Relaxed structures from a DFT study of interstitial H in amorphous Ga-Zn oxide (Ga:Zn = 1:2)

They can include metastable forms and reference structures, such as a clean host or a free molecule. Learned potentials proposed many of the starting structures, and made any amorphous part.

A periodic cell (Ga24HO84Zn48, charge +1), relaxed in HSE06:
157
Lattice="12.67 0 0 0 12.67 0 0 0 12.67" pbc="T T T"
Ga 0.498 9.117 0.077
O 8.656 9.919 0.069
Zn 3.419 10.626 0.128
O 6.769 11.701 0.181
O 6.713 7.861 0.478
O 11.799 10.289 0.573
Zn 5.827 0.611 0.686
O 4.081 12.322 0.818
Zn 8.834 3.725 1.002
Zn 10.201 9.248 1.017
Zn 6.931 9.97 1.048
O 11.949 0.914 1.101
Zn 7.059 6.06 1.086
Ga 10.101 0.647 1.189
Zn 0.95 6.097 1.205
Zn 4.042 5.714 1.275
Ga 10.344 6.243 1.28
O 1.143 8.034 1.5
O 8.957 1.993 1.665
Zn 12.103 11.707 1.908
O 3.008 10.137 1.979
O 8.773 5.511 2.137
O 2.49 5.426 2.211
O 11.917 5.766 2.187
O 5.603 6.064 2.429
O 6.138 1.265 2.461
Zn 4.441 11.291 2.537
O 10.203 12.026 2.502
O 10.357 7.941 2.56
O 5.968 9.957 2.705
Ga 2.207 8.817 2.852
Ga 7.736 1.832 3.069
H 8.686 5.388 3.098
Zn 5.631 7.991 3.191
O 0.658 11.46 3.278
Zn 5.802 4.465 3.448
Zn 12.136 7.538 3.379
Zn 12.096 4.465 3.631
O 3.71 8.082 3.722
Zn 4.837 1.609 3.834
O 4.184 3.471 3.803
O 7.335 3.475 3.808
Ga 2.771 4.628 3.792
Zn 1.976 12.606 3.844
O 3.854 12.568 3.914
Zn 9.206 8.064 4.051
O 0.808 8.753 4.103
Ga 9.926 11.991 4.325
O 8.598 0.926 4.382
O 1.155 3.941 4.44
O 7.308 8.187 4.442
Zn 6.889 10.217 4.399
O 10.624 3.764 4.531
Ga 0.122 10.401 4.685
O 10.991 10.369 4.774
O 12.078 6.298 5.011
O 8.559 10.909 5.021
Zn 10.207 2.087 5.216
O 1.344 0.966 5.327
O 2.905 5.712 5.308
O 8.335 5.696 5.272
Ga 3.679 7.427 5.409
O 10.867 0.362 5.557
Zn 1.958 2.651 5.643
Zn 10.21 5.299 5.596
O 5.618 1.222 5.724
Zn 7.682 3.9 5.694
O 5.397 6.702 5.669
Zn 1.004 5.535 5.817
O 5.694 10.73 5.813
Zn 4.449 12.161 5.757
Ga 7.22 7.021 5.95
O 9.832 8.108 5.893
Zn 7.61 0.926 6.063
O 1.119 10.92 6.145
Ga 9.61 9.922 6.206
Zn 11.587 7.518 6.502
O 8.81 2.595 6.675
Zn 4.75 5.188 6.69
O 2.792 8.118 6.804
Ga 1.497 12.611 6.847
O 6.074 3.813 6.857
O 3.265 2.982 6.96
Ga 4.954 2.239 7.101
O 3.298 12.589 7.241
O 10.713 5.817 7.431
Zn 1.696 9.57 7.376
Ga 6.636 10.838 7.357
Zn 11.188 12.485 7.356
O 8.043 9.632 7.464
O 10.596 10.633 7.611
O 7.594 12.43 7.568
O 0.979 5.165 7.745
O 0.034 8.44 7.744
O 7.456 6.752 7.784
O 0.257 0.3 8.134
Zn 2.245 6.867 8.135
O 3.762 5.619 8.215
Ga 9.69 2.671 8.321
O 11.474 3.133 8.363
Zn 2.592 4.015 8.431
Zn 9.303 6.614 8.441
Ga 11.946 4.891 8.465
Ga 11.541 9.48 8.701
O 10.053 0.887 8.774
O 5.657 2.009 8.779
Zn 6.778 3.64 8.768
O 5.487 10.735 8.754
Zn 3.775 11.671 8.888
O 2.318 10.317 9.1
Ga 8.495 12.65 9.142
Ga 8.641 9.482 9.189
O 10.126 8.328 9.257
Zn 12.22 1.503 9.502
O 8.589 3.553 9.472
Ga 6.81 6.686 9.55
O 5.959 4.933 9.966
O 5.165 7.367 10.013
O 11.795 5.656 10.126
Ga 4.08 5.751 10.099
O 2.467 7.084 10.077
Zn 5.54 9.438 10.079
O 8.92 11.071 10.067
O 7.352 8.681 10.201
O 11.992 10.275 10.216
Ga 5.655 1.027 10.338
O 3.009 4.165 10.279
O 8.516 6.372 10.297
Zn 1.032 11.216 10.259
O 4.087 0.086 10.454
O 7.392 0.427 10.534
Zn 2.723 8.962 10.518
Zn 0.91 6.39 10.898
Zn 10.867 7.336 10.886
O 0.072 0.036 11.03
O 12.493 2.668 11.082
Zn 8.707 4.654 11.099
Zn 11.212 11.456 11.496
O 4.362 9.337 11.632
Zn 1.941 3.552 11.688
Zn 5.713 3.952 11.723
Zn 11.781 4.331 11.677
O 12.552 7.784 11.707
Ga 8.224 11.65 11.789
O 5.343 2.046 11.919
Zn 8.221 8.126 11.876
O 1.754 10.115 11.86
Zn 5.141 7.617 12.042
Zn 3.461 0.882 12.105
O 4.528 5.71 12.156
O 9.786 12.551 12.229
Ga 0.286 1.334 12.307
O 0.878 5.037 12.307
O 7.367 4.491 12.628
O 10.176 4.707 12.639
O 9.93 7.467 12.629
O 1.991 1.913 12.655

A periodic cell (Ga24HO84Zn48, charge +1), relaxed in r2SCAN:
157
Lattice="12.67 0 0 0 12.67 0 0 0 12.67" pbc="T T T"
O 1.994 1.926 0.049
O 8.675 9.921 0.003
Ga 0.508 9.148 0.115
Zn 3.43 10.65 0.107
O 6.703 11.634 0.09
O 6.707 7.923 0.352
O 11.793 10.321 0.572
Zn 5.828 0.557 0.69
O 4.067 12.32 0.842
Zn 7.164 6.151 0.914
Zn 10.195 9.268 0.988
Zn 6.901 9.909 0.953
O 11.919 0.954 1.101
Zn 8.828 3.821 1.084
Ga 10.067 0.687 1.159
Zn 1.059 6.073 1.24
Ga 10.32 6.241 1.283
Zn 4.353 5.7 1.462
O 1.068 8.034 1.585
O 8.947 2.044 1.662
Zn 12.072 11.743 1.897
O 3.022 10.111 1.953
O 8.748 5.601 2.08
O 2.66 5.456 2.192
O 11.946 5.771 2.179
O 6.195 1.024 2.518
O 5.888 6.193 2.514
O 10.4 7.982 2.538
Zn 4.469 11.261 2.529
O 10.162 12.066 2.487
O 6.005 9.947 2.674
Ga 2.22 8.847 2.896
Ga 7.719 1.842 3.045
Zn 12.227 7.636 3.201
Zn 5.641 8.037 3.178
O 0.608 11.469 3.275
Zn 12.124 4.333 3.462
Zn 7.376 5.298 3.494
Ga 2.818 4.582 3.749
O 3.723 8.101 3.748
Zn 4.869 1.587 3.783
O 7.156 3.408 3.8
Zn 1.98 12.576 3.818
O 3.848 12.489 3.899
O 3.673 3.021 4.036
Zn 9.233 8.004 4.003
O 0.81 8.801 4.137
Ga 9.952 12.064 4.315
O 8.625 1.024 4.418
O 1.115 4.031 4.392
Zn 6.918 10.207 4.362
O 7.359 8.207 4.478
O 10.705 3.898 4.595
Ga 0.069 10.429 4.7
O 10.913 10.399 4.751
H 11.605 5.775 5.003
O 12.285 6.47 5.061
O 8.485 11.101 5.089
Zn 10.235 2.158 5.233
O 1.314 0.957 5.279
O 3.059 5.642 5.301
O 8.037 5.609 5.314
Zn 2.26 2.544 5.354
Ga 3.674 7.445 5.438
O 10.896 0.424 5.55
O 5.595 1.151 5.72
Zn 7.353 3.57 5.691
Zn 4.369 12.109 5.733
Zn 7.445 0.359 5.781
O 5.704 10.746 5.765
Zn 1.151 5.391 5.851
O 5.383 6.891 5.896
O 9.776 8.108 5.87
Zn 9.724 4.866 5.958
Ga 7.21 7.127 6.07
Ga 9.555 9.943 6.17
O 1.011 10.944 6.193
O 9.031 3.059 6.65
Zn 4.737 5.197 6.633
Zn 11.486 7.53 6.564
O 2.647 8.082 6.767
Ga 1.458 12.664 6.826
O 5.938 3.739 6.939
O 3.167 2.797 7.047
Ga 4.874 2.115 7.142
O 3.266 12.535 7.242
O 10.678 5.796 7.412
Zn 1.621 9.567 7.38
O 7.979 9.568 7.406
Ga 6.535 10.749 7.382
Zn 11.156 12.518 7.364
O 10.521 10.66 7.593
O 7.455 12.378 7.565
O 0.988 5.171 7.761
O 12.634 8.45 7.765
O 7.528 6.71 7.855
O 0.229 0.317 8.147
Zn 2.239 6.843 8.144
O 3.738 5.569 8.196
Ga 9.694 2.724 8.364
Zn 2.604 3.937 8.437
O 11.488 3.148 8.455
Ga 11.963 4.909 8.472
Zn 9.346 6.572 8.578
O 9.942 0.907 8.656
Ga 11.497 9.531 8.698
O 5.372 10.638 8.749
O 5.62 1.941 8.816
Zn 6.713 3.586 8.819
Zn 3.705 11.646 8.912
Ga 8.608 9.478 9.143
O 2.256 10.288 9.109
Ga 8.416 12.66 9.089
O 10.109 8.338 9.27
Zn 12.341 1.569 9.498
O 8.541 3.55 9.504
Ga 6.802 6.66 9.587
O 5.931 4.906 9.993
O 5.145 7.333 10.027
O 8.885 11.079 10.004
Ga 4.081 5.715 10.071
O 11.805 5.7 10.126
O 2.479 7.068 10.076
Zn 5.502 9.395 10.123
O 7.326 8.677 10.159
O 11.951 10.317 10.217
O 3.003 4.154 10.294
Zn 1.013 11.233 10.27
Ga 5.618 0.981 10.379
O 8.495 6.366 10.389
O 4.048 0.023 10.498
O 7.372 0.424 10.534
Zn 2.666 8.948 10.532
Zn 0.947 6.368 10.922
Zn 10.948 7.406 10.898
O 0.073 0.061 11.04
O 12.559 2.704 11.085
Zn 8.712 4.608 11.137
Zn 11.188 11.494 11.495
Zn 1.982 3.562 11.741
Zn 11.791 4.346 11.675
O 12.644 7.836 11.674
O 4.312 9.299 11.652
Ga 8.203 11.635 11.743
Zn 5.674 3.932 11.774
Zn 8.277 8.111 11.796
O 1.745 10.154 11.877
O 5.313 2.012 11.958
Zn 3.433 0.876 12.136
Zn 5.052 7.562 12.062
O 9.754 12.57 12.206
Ga 0.293 1.358 12.324
O 0.886 5.039 12.34
O 4.538 5.661 12.251
O 7.351 4.463 12.614
O 10.193 4.693 12.621
O 9.994 7.497 12.61

A periodic cell (Ga24HO84Zn48, charge +1), relaxed in HSE06:
157
Lattice="12.67 0 0 0 12.67 0 0 0 12.67" pbc="T T T"
O 1.998 1.924 0.044
O 8.682 9.923 0.007
Ga 0.507 9.144 0.122
Zn 3.436 10.627 0.105
O 6.72 11.634 0.098
O 6.714 7.917 0.345
O 11.799 10.315 0.585
Zn 5.834 0.551 0.694
O 4.074 12.303 0.833
Zn 7.161 6.144 0.916
Zn 10.199 9.257 0.987
Zn 6.909 9.909 0.956
O 11.921 0.96 1.098
Zn 8.83 3.818 1.067
Ga 10.071 0.696 1.166
Zn 1.057 6.061 1.25
Ga 10.314 6.235 1.28
Zn 4.352 5.68 1.469
O 1.063 8.027 1.588
O 8.953 2.049 1.674
O 3.043 10.074 1.946
Zn 12.072 11.75 1.906
O 8.748 5.595 2.073
O 2.659 5.436 2.194
O 11.938 5.761 2.173
O 6.196 1.046 2.512
O 5.888 6.192 2.511
O 10.389 7.974 2.542
Zn 4.458 11.252 2.53
O 10.173 12.088 2.498
O 6.013 9.939 2.678
Ga 2.214 8.839 2.896
Ga 7.72 1.845 3.05
Zn 12.219 7.637 3.193
Zn 5.629 8.035 3.181
O 0.628 11.464 3.264
Zn 12.117 4.317 3.452
Zn 7.381 5.289 3.487
Ga 2.8 4.564 3.747
Zn 4.862 1.577 3.782
O 7.159 3.407 3.805
O 3.709 8.09 3.754
Zn 1.968 12.606 3.819
O 3.839 12.481 3.897
O 3.652 3.006 4.021
Zn 9.234 8.002 4.021
O 0.802 8.807 4.126
Ga 9.957 12.072 4.322
O 8.61 1.022 4.424
O 1.104 4.022 4.391
Zn 6.923 10.193 4.37
O 7.353 8.2 4.492
O 10.703 3.907 4.594
Ga 0.079 10.439 4.693
O 10.929 10.422 4.757
H 11.606 5.77 4.995
O 12.28 6.462 5.056
O 8.499 11.096 5.082
Zn 10.213 2.168 5.232
O 1.312 0.962 5.29
O 3.046 5.627 5.292
O 8.04 5.614 5.309
Zn 2.261 2.545 5.368
Ga 3.659 7.427 5.436
O 10.89 0.44 5.547
O 5.585 1.155 5.722
Zn 7.36 3.578 5.693
Zn 4.363 12.114 5.734
Zn 7.422 0.327 5.772
Zn 1.139 5.383 5.845
O 5.732 10.783 5.766
O 5.365 6.873 5.889
O 9.802 8.133 5.868
Zn 9.73 4.872 5.964
Ga 7.184 7.109 6.061
Ga 9.567 9.957 6.174
O 1.021 10.944 6.185
Zn 4.716 5.178 6.626
Zn 11.502 7.532 6.561
O 9.038 3.076 6.658
O 2.637 8.068 6.762
Ga 1.454 12.659 6.828
O 5.941 3.738 6.936
Ga 4.884 2.12 7.143
O 3.18 2.802 7.052
O 3.255 12.528 7.24
O 10.682 5.806 7.417
Zn 1.622 9.565 7.378
O 7.992 9.588 7.414
Ga 6.543 10.754 7.389
Zn 11.149 12.536 7.361
O 10.526 10.672 7.595
O 7.455 12.38 7.573
O 0.98 5.167 7.758
O 7.52 6.729 7.844
O 12.625 8.471 7.767
O 0.225 0.335 8.136
Zn 2.247 6.835 8.148
O 3.739 5.563 8.197
Ga 9.692 2.73 8.369
Zn 2.601 3.939 8.442
O 11.479 3.16 8.474
Ga 11.959 4.915 8.474
Zn 9.34 6.606 8.561
O 9.928 0.916 8.655
Ga 11.491 9.546 8.7
O 5.362 10.62 8.73
O 5.624 1.938 8.814
Zn 6.711 3.583 8.82
Zn 3.706 11.644 8.91
Ga 8.61 9.489 9.147
O 2.252 10.29 9.111
Ga 8.411 12.666 9.095
O 10.108 8.353 9.274
Zn 12.342 1.57 9.504
O 8.536 3.539 9.507
Ga 6.805 6.655 9.578
O 5.934 4.908 9.989
O 5.154 7.323 10.02
O 8.875 11.087 10.009
Ga 4.086 5.71 10.067
O 11.812 5.703 10.125
O 2.485 7.064 10.077
Zn 5.508 9.384 10.107
O 7.332 8.678 10.152
O 11.938 10.327 10.218
O 3.012 4.154 10.299
Zn 1.006 11.216 10.289
Ga 5.617 0.985 10.378
O 8.494 6.369 10.371
O 4.048 0.037 10.488
O 7.366 0.421 10.535
Zn 2.666 8.948 10.528
Zn 0.947 6.378 10.926
Zn 10.953 7.404 10.899
O 0.079 0.065 11.048
O 12.567 2.703 11.094
Zn 8.707 4.617 11.129
Zn 11.199 11.502 11.513
O 4.314 9.291 11.633
Zn 1.978 3.566 11.742
Zn 11.8 4.35 11.671
O 12.646 7.846 11.67
Ga 8.211 11.638 11.749
Zn 5.674 3.934 11.775
Zn 8.277 8.121 11.794
O 1.744 10.142 11.885
O 5.316 2.009 11.957
Zn 5.065 7.559 12.048
Zn 3.449 0.878 12.144
O 9.753 12.573 12.22
Ga 0.3 1.36 12.326
O 0.89 5.046 12.339
O 4.55 5.66 12.261
O 7.354 4.461 12.606
O 10.196 4.691 12.615
O 9.993 7.49 12.61

A periodic cell (Ga24HO84Zn48, charge +1), relaxed in r2SCAN:
157
Lattice="12.67 0 0 0 12.67 0 0 0 12.67" pbc="T T T"
O 8.669 9.917 0.015
O 2.024 1.933 0.075
Ga 0.499 9.121 0.103
Zn 3.415 10.622 0.127
O 6.729 11.652 0.136
O 6.698 7.926 0.35
O 11.795 10.316 0.556
Zn 5.835 0.567 0.717
O 4.08 12.299 0.836
Zn 7.162 6.156 0.912
Zn 10.2 9.264 0.982
Zn 6.888 9.909 0.961
O 11.923 0.927 1.12
Zn 8.85 3.823 1.114
Ga 10.066 0.685 1.173
Zn 1.052 6.071 1.24
Ga 10.323 6.253 1.274
Zn 4.334 5.673 1.485
O 1.094 8.024 1.546
O 8.94 2.039 1.678
Zn 12.061 11.715 1.903
O 2.979 10.132 1.982
O 8.755 5.615 2.077
O 2.639 5.442 2.208
O 11.941 5.789 2.154
O 6.194 1.077 2.535
O 5.884 6.198 2.507
O 10.389 8.001 2.533
Zn 4.443 11.262 2.539
O 10.154 12.067 2.506
O 5.979 9.943 2.676
Ga 2.191 8.823 2.885
Ga 7.725 1.875 3.083
Zn 5.612 8.034 3.175
Zn 12.169 7.534 3.319
O 0.584 11.463 3.299
Zn 7.373 5.32 3.474
Zn 12.074 4.44 3.555
O 3.7 8.087 3.742
Zn 4.85 1.607 3.79
O 7.186 3.446 3.847
Ga 2.76 4.583 3.777
Zn 1.958 12.573 3.828
O 3.83 12.506 3.898
Zn 9.22 8.082 3.984
O 3.671 3.05 4.063
O 0.782 8.762 4.138
Ga 9.946 12.06 4.333
O 10.535 3.815 4.428
O 1.073 3.996 4.411
Zn 6.895 10.21 4.356
O 8.616 1.042 4.462
O 7.352 8.223 4.483
Ga 0.054 10.396 4.701
O 10.895 10.39 4.758
O 12.021 6.332 5.001
O 8.472 11.094 5.09
Zn 10.276 2.144 5.189
O 1.316 0.956 5.302
O 2.953 5.656 5.322
O 8.189 5.664 5.267
Zn 2.265 2.544 5.381
Zn 10.168 5.471 5.365
Ga 3.666 7.405 5.426
O 10.876 0.418 5.588
O 5.587 1.129 5.712
Zn 7.506 3.751 5.705
Zn 4.349 12.114 5.733
Zn 7.408 0.304 5.761
Zn 0.969 5.441 5.788
O 5.396 6.78 5.787
O 5.69 10.747 5.764
O 9.796 8.091 5.866
Ga 7.209 7.108 6.042
Ga 9.543 9.927 6.178
O 0.981 10.919 6.203
Zn 11.575 7.524 6.487
Zn 4.723 5.129 6.612
O 9.144 3.115 6.816
O 2.726 8.103 6.793
Ga 1.452 12.633 6.829
O 6.047 3.747 6.932
H 9.587 3.986 6.864
O 3.252 2.836 7.026
Ga 4.953 2.14 7.126
O 3.249 12.495 7.249
O 10.624 5.669 7.372
O 7.97 9.546 7.401
Zn 1.651 9.558 7.38
Ga 6.515 10.717 7.383
Zn 11.166 12.488 7.395
O 10.514 10.636 7.595
O 7.43 12.349 7.561
O 0.969 5.159 7.725
O 12.649 8.429 7.748
O 7.496 6.692 7.827
Zn 2.239 6.818 8.107
O 0.24 0.301 8.163
O 3.756 5.56 8.176
Zn 2.592 3.944 8.409
O 11.532 3.099 8.539
Ga 11.951 4.888 8.453
Zn 9.337 6.538 8.498
Ga 9.768 2.626 8.605
O 9.924 0.817 8.69
Ga 11.502 9.5 8.688
O 5.66 1.937 8.812
Zn 6.743 3.579 8.849
O 5.37 10.608 8.762
Zn 3.709 11.633 8.922
Ga 8.61 9.44 9.136
O 2.267 10.269 9.115
Ga 8.375 12.595 9.093
O 10.11 8.304 9.233
Zn 12.47 1.539 9.552
O 8.545 3.478 9.611
Ga 6.809 6.648 9.583
O 5.94 4.895 10.002
O 2.477 7.047 10.05
O 5.145 7.31 10.036
O 8.856 11.033 10.017
Ga 4.079 5.697 10.053
O 11.797 5.674 10.112
Zn 5.497 9.364 10.133
O 7.325 8.636 10.152
O 11.942 10.349 10.178
O 2.996 4.141 10.272
O 8.521 6.336 10.335
Zn 1.025 11.207 10.277
Ga 5.622 0.986 10.384
O 4.048 0.036 10.489
O 7.365 0.397 10.544
Zn 2.672 8.92 10.529
Zn 0.934 6.375 10.903
Zn 10.913 7.357 10.872
O 0.125 0.052 11.074
O 12.59 2.689 11.13
Zn 8.727 4.629 11.18
Zn 11.209 11.498 11.499
O 12.614 7.848 11.622
Zn 1.994 3.563 11.745
Zn 11.809 4.341 11.683
O 4.311 9.277 11.666
Zn 5.683 3.931 11.795
Zn 8.268 8.123 11.803
Ga 8.211 11.628 11.763
O 1.747 10.125 11.872
O 5.323 2.01 11.965
Zn 3.445 0.865 12.144
Zn 5.038 7.532 12.073
O 9.765 12.564 12.213
O 0.901 5.051 12.326
O 4.537 5.635 12.272
Ga 0.324 1.347 12.373
O 7.359 4.463 12.639
O 10.206 4.689 12.628
O 9.977 7.492 12.593

A periodic cell (Ga24HO84Zn48, charge +1), relaxed in HSE06:
157
Lattice="12.67 0 0 0 12.67 0 0 0 12.67" pbc="T T T"
O 8.675 9.92 0.023
O 2.029 1.933 0.07
Ga 0.5 9.117 0.104
Zn 3.421 10.602 0.123
O 6.746 11.654 0.144
O 6.703 7.92 0.345
O 11.802 10.309 0.568
Zn 5.841 0.563 0.721
O 4.088 12.285 0.826
Zn 7.156 6.149 0.915
Zn 10.206 9.254 0.982
Zn 6.895 9.912 0.968
O 11.926 0.933 1.115
Zn 8.851 3.819 1.096
Ga 10.07 0.693 1.182
Zn 1.05 6.061 1.248
Ga 10.317 6.247 1.271
Zn 4.334 5.653 1.492
O 1.098 8.018 1.537
O 8.947 2.043 1.69
Zn 12.063 11.723 1.909
O 2.998 10.099 1.972
O 8.754 5.609 2.068
O 2.638 5.419 2.206
O 11.932 5.785 2.152
O 6.196 1.103 2.529
O 5.883 6.196 2.506
O 10.375 7.993 2.538
Zn 4.429 11.257 2.538
O 10.167 12.086 2.517
O 5.983 9.938 2.68
Ga 2.186 8.813 2.877
Ga 7.728 1.879 3.089
Zn 5.601 8.033 3.176
Zn 12.155 7.53 3.321
O 0.603 11.462 3.288
Zn 12.068 4.423 3.543
Zn 7.38 5.312 3.468
O 3.687 8.074 3.743
Zn 4.844 1.598 3.789
Ga 2.743 4.566 3.773
Zn 1.945 12.607 3.831
O 7.197 3.446 3.856
O 3.82 12.5 3.897
O 3.65 3.035 4.048
Zn 9.215 8.084 4
O 0.774 8.768 4.117
Ga 9.953 12.06 4.34
O 10.537 3.814 4.429
O 1.063 3.99 4.41
Zn 6.896 10.2 4.365
O 8.603 1.037 4.468
O 7.342 8.219 4.494
Ga 0.065 10.405 4.69
O 10.911 10.404 4.765
O 12.022 6.337 5.007
O 8.486 11.084 5.082
Zn 10.255 2.146 5.191
O 1.313 0.964 5.315
O 2.944 5.642 5.309
O 8.191 5.674 5.263
Zn 2.267 2.546 5.395
Zn 10.177 5.461 5.373
Ga 3.652 7.388 5.42
O 10.87 0.425 5.586
O 5.579 1.135 5.715
Zn 7.516 3.763 5.711
Zn 4.344 12.121 5.733
Zn 7.39 0.286 5.759
Zn 0.962 5.432 5.784
O 5.38 6.771 5.786
O 5.716 10.785 5.767
O 9.807 8.111 5.868
Ga 7.188 7.095 6.034
Ga 9.552 9.938 6.184
O 0.994 10.919 6.189
Zn 11.579 7.535 6.483
Zn 4.713 5.117 6.608
O 9.154 3.131 6.827
O 2.706 8.086 6.778
Ga 1.448 12.628 6.829
O 6.052 3.748 6.931
H 9.595 3.997 6.892
O 3.265 2.842 7.032
Ga 4.963 2.146 7.128
O 3.239 12.489 7.246
O 10.618 5.66 7.377
Zn 1.649 9.556 7.376
O 7.979 9.565 7.41
Ga 6.523 10.726 7.389
Zn 11.16 12.5 7.394
O 10.517 10.645 7.598
O 7.434 12.353 7.569
O 0.96 5.154 7.723
O 12.637 8.448 7.75
O 7.488 6.712 7.817
Zn 2.248 6.811 8.11
O 0.237 0.312 8.153
O 3.757 5.556 8.176
Zn 2.591 3.948 8.413
Ga 11.946 4.887 8.454
Zn 9.332 6.562 8.48
Ga 9.766 2.626 8.612
O 11.524 3.104 8.559
O 9.913 0.822 8.693
Ga 11.494 9.511 8.692
O 5.362 10.594 8.745
O 5.665 1.934 8.81
Zn 6.743 3.575 8.852
Zn 3.71 11.631 8.92
Ga 8.61 9.447 9.14
O 2.262 10.271 9.113
Ga 8.372 12.597 9.101
O 10.108 8.315 9.236
Zn 12.469 1.533 9.558
O 8.543 3.464 9.615
Ga 6.813 6.645 9.574
O 5.942 4.897 9.997
Ga 4.085 5.694 10.047
O 2.482 7.044 10.05
O 5.153 7.3 10.028
O 8.844 11.037 10.023
O 11.802 5.674 10.107
O 7.331 8.633 10.148
Zn 5.505 9.354 10.118
O 11.929 10.361 10.179
O 3.005 4.143 10.276
O 8.52 6.334 10.315
Zn 1.017 11.191 10.291
Ga 5.62 0.989 10.383
O 4.047 0.051 10.478
O 7.358 0.393 10.545
Zn 2.672 8.921 10.523
Zn 0.932 6.384 10.904
Zn 10.915 7.352 10.872
O 0.131 0.057 11.081
O 12.599 2.688 11.137
Zn 8.722 4.635 11.172
Zn 11.221 11.506 11.519
O 12.613 7.86 11.612
O 4.313 9.27 11.646
Zn 1.989 3.57 11.746
Zn 11.817 4.344 11.678
Zn 5.683 3.934 11.794
Zn 8.266 8.137 11.807
Ga 8.218 11.631 11.771
O 1.745 10.116 11.875
O 5.326 2.007 11.962
Zn 5.051 7.53 12.058
Zn 3.461 0.869 12.151
O 9.765 12.567 12.228
O 0.901 5.059 12.322
O 4.549 5.635 12.282
Ga 0.332 1.351 12.375
O 7.362 4.46 12.631
O 10.209 4.688 12.621
O 9.976 7.485 12.592

A periodic cell (Ga24HO84Zn48, charge -1), relaxed in r2SCAN:
157
Lattice="12.67 0 0 0 12.67 0 0 0 12.67" pbc="T T T"
O 8.738 9.848 0.032
O 6.624 11.408 0.043
Ga 0.594 9.063 0.099
O 6.762 7.789 0.253
Zn 3.445 10.594 0.267
O 11.893 10.23 0.644
Zn 7.186 6.05 0.895
O 12.02 0.816 1.015
Zn 8.858 3.727 0.996
Zn 10.266 9.19 1.028
Zn 6.967 9.698 0.975
O 3.811 12.391 0.981
Ga 10.18 0.63 1.176
Zn 5.709 12.58 1.178
Zn 1.036 5.966 1.27
Ga 10.361 6.157 1.299
O 1.269 7.917 1.46
Zn 4.388 5.635 1.572
O 9.034 1.982 1.668
Zn 12.229 11.659 1.915
O 8.776 5.486 2.041
O 2.659 5.317 2.147
O 2.668 10.301 2.065
O 11.948 5.652 2.201
O 5.976 6.098 2.535
O 10.287 12.01 2.495
O 6.276 0.974 2.594
O 10.383 7.914 2.586
O 6.171 9.716 2.668
Zn 2.831 12.039 2.802
Ga 2.216 8.757 2.85
Ga 7.83 1.78 3.068
H 12.062 2.124 3.213
Zn 5.721 7.931 3.229
Zn 12.034 3.96 3.402
Zn 12.13 7.436 3.44
O 0.656 11.937 3.449
Zn 7.468 5.182 3.487
O 3.718 8.019 3.66
Ga 2.715 4.548 3.768
Zn 5.065 1.737 3.858
O 7.223 3.306 3.883
Zn 9.202 8.028 4.046
O 0.744 8.866 4.003
O 3.921 3.246 4.13
O 3.557 0.408 4.189
Zn 12.644 1.01 4.258
O 1.07 3.925 4.308
Zn 6.885 10.216 4.349
Ga 9.951 11.977 4.304
O 8.701 0.882 4.41
O 10.485 3.833 4.514
O 7.367 8.158 4.596
Ga 0.215 10.538 4.654
O 11.065 10.46 4.802
O 8.578 10.905 5.015
O 12.057 6.346 5.079
Zn 2.672 2.161 5.181
Zn 10.15 2.153 5.231
O 8.202 5.604 5.301
O 2.854 5.672 5.274
Ga 3.645 7.375 5.378
O 11.029 0.435 5.48
Zn 10.224 5.404 5.526
O 1.112 1.321 5.736
Zn 0.887 5.253 5.721
O 5.343 6.662 5.692
Zn 4.429 12.198 5.679
O 5.731 1.189 5.789
Zn 7.595 3.739 5.773
O 5.702 10.779 5.778
O 9.917 8.095 5.874
Ga 7.127 6.99 6.046
Zn 7.648 0.82 6.071
Ga 9.622 9.892 6.188
O 1.137 10.989 6.181
Zn 4.55 4.948 6.408
Zn 11.672 7.545 6.539
O 8.805 2.495 6.707
O 2.731 8.152 6.715
Ga 1.531 0.008 6.918
O 3.388 2.909 6.943
O 6.064 3.819 6.934
Ga 5.048 2.176 7.192
Zn 11.238 12.46 7.332
O 3.343 12.595 7.281
O 10.68 5.801 7.426
Zn 1.737 9.625 7.388
O 8.041 9.585 7.421
Ga 6.619 10.8 7.35
O 10.589 10.632 7.607
O 7.632 12.359 7.6
O 0.946 5.143 7.686
O 7.484 6.739 7.837
O 0.081 8.463 7.801
O 3.706 5.629 8.011
Zn 2.133 6.856 7.994
O 0.258 0.138 8.257
Ga 9.7 2.639 8.336
O 11.48 3.095 8.329
Zn 2.56 3.979 8.287
Ga 11.932 4.861 8.434
Zn 9.325 6.569 8.5
Ga 11.552 9.499 8.726
O 10.073 0.845 8.768
O 5.809 1.951 8.841
Zn 6.776 3.689 8.812
O 5.5 10.674 8.775
Zn 3.831 11.696 8.937
O 2.377 10.316 9.117
Ga 8.64 9.46 9.151
Ga 8.506 12.622 9.182
O 10.144 8.316 9.266
O 8.616 3.59 9.445
Zn 12.212 1.447 9.491
Ga 6.797 6.74 9.585
Ga 4.07 5.795 9.834
O 5.912 4.999 9.936
O 2.469 7.104 9.95
O 5.114 7.401 10.008
O 11.841 5.646 10.101
O 8.92 11.024 10.068
O 2.988 4.259 10.16
O 7.344 8.671 10.169
Zn 5.558 9.506 10.231
Zn 1.076 11.206 10.246
O 8.512 6.374 10.345
O 12.005 10.276 10.251
Ga 5.721 1.042 10.449
Zn 2.75 8.943 10.528
O 4.194 0.003 10.559
O 7.457 0.403 10.627
Zn 1.002 6.345 10.874
Zn 10.98 7.336 10.881
O 12.363 2.59 11.044
Zn 8.786 4.621 11.097
O 0.149 12.654 11.073
Zn 11.849 4.304 11.644
O 0.008 7.802 11.623
Zn 11.269 11.453 11.554
Zn 2.192 3.657 11.733
Zn 5.639 4.028 11.734
Zn 8.355 8.038 11.778
O 4.365 9.296 11.755
Ga 8.216 11.561 11.812
O 5.223 2.17 11.851
O 1.817 10.102 11.878
Zn 5.035 7.493 12.055
Zn 3.595 0.989 12.168
Ga 0.358 1.361 12.259
O 0.931 5.007 12.288
O 9.781 12.473 12.259
O 4.553 5.635 12.353
O 7.402 4.406 12.529
O 2.039 2.001 12.604
O 10.231 4.644 12.581
O 10.062 7.431 12.625
